Relaxed crystal structures

CsFeO2 (P42/ncm), relaxed in r2SCAN+U:
{"group": "P4_2/ncm", "origin": 2, "cell": {"a": 8.131, "c": 14.574}, "sites": [["Cs", "4a", 0.75, 0.25, 0], ["Cs", "8i", 0.0824, 0.0824, 0.3537], ["Fe", "4b", 0.75, 0.25, 0.75], ["Fe", "8i", 0.0958, 0.0958, 0.1048], ["O", "4d", 0, 0, 0], ["O", "4e", 0.25, 0.25, 0.0598], ["O", "16j", 0.1967, -0.0703, 0.1754]]}
